Relaxed structures from a DFT study of perovskite CaTiO3 with 1 Y for Ti and 1 Nb for Ti in 8 formula units; lowest arrangement found, stress-free

They can include metastable forms, forms that only their symmetry keeps from distorting, and reference structures, such as a clean host or a free molecule. Many lattices were held, and may come from another functional. Learned potentials proposed many of the starting structures, and made any amorphous part.

A crystal, started in the perovskite structure (8 Ca, 1 Nb, 24 O, 6 Ti and 1 Y atoms), loosely relaxed in PBEsol with the lattice free:
40
Lattice="7.7079 0.0238 0.0271 0.0237 7.7415 0.0979 0.027 0.098 7.7516" pbc="T T T"
O 2.274 1.554 0.105
O 5.482 1.67 0.069
O 1.676 6.346 0.234
Ca 7.682 0.136 0.339
Ca 7.655 4.035 0.336
O 2.24 3.901 1.627
O 0.014 2.131 1.662
O 5.543 3.891 1.691
O 3.954 6.188 1.714
Ti 1.95 1.87 1.945
Ti 5.755 1.934 1.927
Ti 1.944 5.73 1.997
Ti 5.755 5.804 2.06
O 6.057 0.048 2.24
O 0.048 5.478 2.228
O 1.67 0.104 2.402
O 3.878 1.788 2.377
Ca 3.904 3.778 3.673
O 2.45 5.535 3.804
Ca 3.933 7.518 3.76
Ca 7.584 0.286 3.946
O 6.099 2.295 3.947
O 5.465 5.53 3.884
O 1.632 2.441 3.954
Ca 7.574 4.103 4.072
O 7.609 6.166 5.29
O 2.536 0.245 5.472
O 5.441 0.155 5.535
O 3.922 2.55 5.687
Nb 1.895 2.021 5.82
Ti 5.729 1.967 5.788
Y 1.952 5.901 5.891
Ti 5.89 5.799 6.019
O 0.047 1.494 6.062
O 6.256 3.952 6.18
O 1.588 3.828 6.433
O 4.072 5.626 6.386
Ca 3.952 7.676 7.647
Ca 3.925 3.763 7.725
O 6.282 6.207 7.826

A crystal, started in the perovskite structure (8 Ca, 1 Nb, 24 O, 6 Ti and 1 Y atoms), relaxed in PBEsol with the lattice free:
40
Lattice="7.7203 0.0126 -0.103 0.0125 7.7599 -0.0218 -0.1029 -0.0218 7.7081" pbc="T T T"
O 2.248 2.299 -0.019
Ca 7.443 7.771 0.046
O 2.29 5.205 0.105
Ca 3.854 0.059 0.264
O 1.754 7.717 1.338
O 7.692 5.532 1.408
O -0.011 2.182 1.629
O 5.478 3.873 1.647
Ti 1.857 5.919 1.809
Ti 5.845 1.978 1.876
Ti 5.759 5.845 1.869
O 6.073 0.018 2.026
Ti 1.983 1.98 1.951
O 3.851 1.626 2.168
O 3.878 6.089 2.154
O 2.087 3.756 2.372
Ca 0.046 3.934 3.536
Ca 4.074 3.901 3.593
O 1.523 6.196 3.637
O 6.149 5.586 3.694
O 1.626 1.428 3.809
O 6.083 2.275 3.759
Ca 3.664 7.671 3.854
Ca 7.45 7.704 3.926
O 3.976 5.468 5.224
O 5.441 0.109 5.307
O 3.827 2.421 5.417
O 1.316 3.719 5.424
Ti 5.65 1.884 5.681
Nb 1.832 1.888 5.758
Ti 5.756 5.723 5.765
Y 1.895 5.8 5.76
O 2.541 0.109 6.027
O 7.529 6.339 5.964
O -0.047 1.495 6.099
O 6.047 3.906 6.08
Ca 4.007 3.819 7.497
O 5.4 1.684 7.615
Ca 0.131 3.805 7.649
O 5.34 6.116 7.596

A crystal, started in the perovskite structure (8 Ca, 1 Nb, 24 O, 6 Ti and 1 Y atoms), relaxed in r2SCAN+rVV10 with the lattice free:
40
Lattice="7.7349 0.0117 -0.0955 0.0116 7.7675 -0.0193 -0.0954 -0.0193 7.7185" pbc="T T T"
O 2.254 2.304 -0.016
Ca 7.453 0.011 0.079
O 2.291 5.224 0.111
Ca 3.866 0.054 0.262
O 7.703 5.552 1.423
O 1.766 7.727 1.35
O -0.011 2.174 1.63
O 5.502 3.877 1.657
Ti 1.873 5.923 1.821
Ti 5.852 1.973 1.885
Ti 5.777 5.841 1.872
O 6.07 0.019 2.033
Ti 1.981 1.982 1.954
O 3.86 1.644 2.176
O 3.884 6.084 2.168
O 2.083 3.762 2.373
Ca 0.042 3.936 3.553
Ca 4.076 3.905 3.602
O 1.525 6.203 3.644
O 6.159 5.597 3.709
O 1.633 1.436 3.815
O 6.101 2.263 3.769
Ca 3.687 7.687 3.86
Ca 7.469 7.719 3.931
O 5.458 0.107 5.332
O 3.989 5.467 5.251
O 3.845 2.419 5.425
O 1.332 3.721 5.433
Ti 5.666 1.888 5.697
Nb 1.84 1.892 5.771
Ti 5.773 5.731 5.771
Y 1.902 5.81 5.769
O 2.55 0.115 6.036
O 7.546 6.334 5.991
O -0.037 1.497 6.108
O 6.071 3.907 6.078
Ca 4.02 3.835 7.512
O 5.42 1.692 7.63
O 5.352 6.107 7.616
Ca 0.126 3.819 7.663

A crystal, started in the perovskite structure (8 Ca, 1 Nb, 24 O, 6 Ti and 1 Y atoms), relaxed in LDA with the lattice free:
40
Lattice="7.6396 0.0114 -0.1089 0.0114 7.6672 -0.0196 -0.1086 -0.0195 7.6352" pbc="T T T"
O 2.237 2.281 -0.013
Ca 7.368 0.017 0.075
O 2.259 5.123 0.101
Ca 3.811 0.056 0.267
O 1.743 7.632 1.328
O 7.6 5.457 1.382
O -0.004 2.159 1.61
O 5.417 3.827 1.626
Ti 5.764 1.941 1.848
Ti 1.874 5.827 1.803
Ti 5.725 5.764 1.827
Ti 1.949 1.949 1.92
O 6.015 0.015 2.004
O 3.822 6.016 2.137
O 3.818 1.603 2.162
O 2.07 3.727 2.358
Ca 0.043 3.888 3.482
Ca 4.048 3.856 3.546
O 1.473 6.128 3.603
O 6.026 2.25 3.727
O 6.08 5.516 3.663
O 1.599 1.404 3.773
Ca 3.615 7.573 3.82
Ca 7.364 7.621 3.891
O 3.916 5.401 5.158
O 5.37 0.098 5.252
O 3.771 2.407 5.357
O 1.243 3.678 5.376
Ti 5.629 1.87 5.624
Nb 1.84 1.88 5.69
Y 1.858 5.728 5.704
Ti 5.685 5.677 5.689
O 7.438 6.282 5.918
O 2.513 0.104 5.98
O 5.967 3.856 6.022
O -0.066 1.477 6.055
Ca 3.974 3.783 7.408
O 5.328 1.664 7.547
O 5.259 6.041 7.524
Ca 0.125 3.755 7.564
